Relaxed crystal structures

LiAlSiTe2Se2 (C2), relaxed in r2SCAN+rVV10:
{"group": "I2", "cell": {"a": 6.035, "b": 10.188, "c": 6.33, "beta": 88.55}, "sites": [["Li", "2a", 0, 0, 0], ["Al", "2a", 0, 0.5206, 0], ["Si", "2b", 0.5, 0.2826, 0], ["Te", "4c", 0.2507, 0.1613, 0.2556], ["Se", "4c", 0.7577, 0.8923, 0.2897]]}

MgAl2Te4 (Aem2), relaxed in r2SCAN+rVV10:
{"group": "Aem2", "cell": {"a": 8.758, "b": 8.633, "c": 11.914}, "sites": [["Al", "4a", 0, 0, 0], ["Mg", "4b", 0.5, 0, -0.0113], ["Al", "4c", 0.2436, 0.25, 0.7441], ["Te", "8d", 0.2399, 0.0103, 0.129], ["Te", "4c", 0.987, 0.25, 0.8664], ["Te", "4c", 0.5033, 0.25, 0.8464]]}

MgAl2Te3Se (Aem2), relaxed in r2SCAN+rVV10:
{"group": "Aem2", "cell": {"a": 8.826, "b": 8.379, "c": 11.484}, "sites": [["Al", "4a", 0, 0, 0], ["Mg", "4b", 0.5, 0, 1.0065], ["Al", "4c", 0.2312, 0.25, 0.7602], ["Te", "8d", 0.2317, 0.0144, 0.1386], ["Se", "4c", -0.0001, 0.25, 0.8798], ["Te", "4c", 0.4967, 0.25, 0.8541]]}

Li3Al3SiTe4Se4 (P2), relaxed in r2SCAN+rVV10:
{"group": "P2", "cell": {"a": 6.012, "b": 10.685, "c": 6.264, "beta": 89.29}, "sites": [["Li", "1a", 0, 0, 0], ["Al", "1d", 0.5, 0.0122, 0.5], ["Si", "1c", 0.5, 0.2663, 0], ["Li", "1d", 0.5, 0.4731, 0.5], ["Al", "1a", 0, 0.4956, 0], ["Al", "1b", 0, 0.7679, 0.5], ["Li", "1c", 0.5, 0.7852, 0], ["Te", "2e", 0.2501, 0.1513, 0.2578], ["Se", "2e", 0.254, 0.3708, 0.7877], ["Te", "2e", 0.7538, 0.6295, 0.7485], ["Se", "2e", 0.7531, 0.8909, 0.284]]}

Li3Ga3SiTe4Se4 (P2), relaxed in r2SCAN+rVV10:
{"group": "P2", "cell": {"a": 5.983, "b": 10.718, "c": 6.252, "beta": 89.34}, "sites": [["Li", "1a", 0, 0, 0], ["Ga", "1d", 0.5, 0.0145, 0.5], ["Si", "1c", 0.5, 0.2663, 0], ["Li", "1d", 0.5, 0.4693, 0.5], ["Ga", "1a", 0, 0.4987, 0], ["Ga", "1b", 0, 0.7653, 0.5], ["Li", "1c", 0.5, 0.7864, 0], ["Te", "2e", 0.2479, 0.1527, 0.2586], ["Se", "2e", 0.2521, 0.3688, 0.7865], ["Te", "2e", 0.7487, 0.629, 0.7479], ["Se", "2e", 0.7529, 0.8904, 0.2809]]}

Li3In3SiTe4Se4 (P2), relaxed in r2SCAN+rVV10:
{"group": "P2", "cell": {"a": 6.114, "b": 11.319, "c": 6.342, "beta": 89.08}, "sites": [["Li", "1a", 0, 0, 0], ["In", "1d", 0.5, 0.0155, 0.5], ["Si", "1c", 0.5, 0.2584, 0], ["Li", "1d", 0.5, 0.461, 0.5], ["In", "1a", 0, 0.4869, 0], ["In", "1b", 0, 0.7584, 0.5], ["Li", "1c", 0.5, 0.7768, 0], ["Te", "2e", 0.237, 0.1536, 0.2452], ["Se", "2e", 0.2692, 0.3537, 0.7767], ["Te", "2e", 0.7263, 0.6187, 0.7466], ["Se", "2e", 0.7538, 0.8865, 0.2571]]}

Li3In3SiTe4Se4 (P-4), relaxed in r2SCAN+rVV10:
{"group": "P-4", "cell": {"a": 6.305, "c": 11.114}, "sites": [["Si", "1c", 0.5, 0.5, 0], ["In", "1b", 0, 0, 0.5], ["Li", "1d", 0.5, 0.5, 0.5], ["In", "2g", 0, 0.5, 0.2238], ["Li", "2g", 0, 0.5, 0.8123], ["Se", "4h", 0.2611, 0.2782, 0.0897], ["Te", "4h", 0.2686, 0.7632, 0.3535]]}

Li3In3SiTe4Se4 (Pc), relaxed in r2SCAN+rVV10:
{"group": "Pn", "cell": {"a": 8.881, "b": 14.435, "c": 6.956, "beta": 90.05}, "sites": [["Si", "2a", 0.75, 0.0767, 0], ["Li", "2a", -0.0073, 0.121, 0.5135], ["In", "2a", 0.514, 0.1405, 0.5057], ["In", "2a", -0.0326, 0.3174, 0.0136], ["Li", "2a", 0.4948, 0.2948, -0.0055], ["In", "2a", 0.7327, 0.5986, 0.0106], ["Li", "2a", 0.2421, 0.5753, -0.0028], ["Se", "2a", 0.7455, 0.0656, 0.3316], ["Se", "2a", 0.2604, 0.0701, 0.3792], ["Se", "2a", 0.9653, 0.1445, 0.894], ["Se", "2a", 0.5226, 0.1287, 0.8879], ["Te", "2a", -0.0284, 0.3082, 0.4119], ["Te", "2a", 0.5001, 0.3226, 0.3798], ["Te", "2a", 0.7431, 0.6078, 0.4082], ["Te", "2a", 0.2188, 0.5846, 0.382]]}
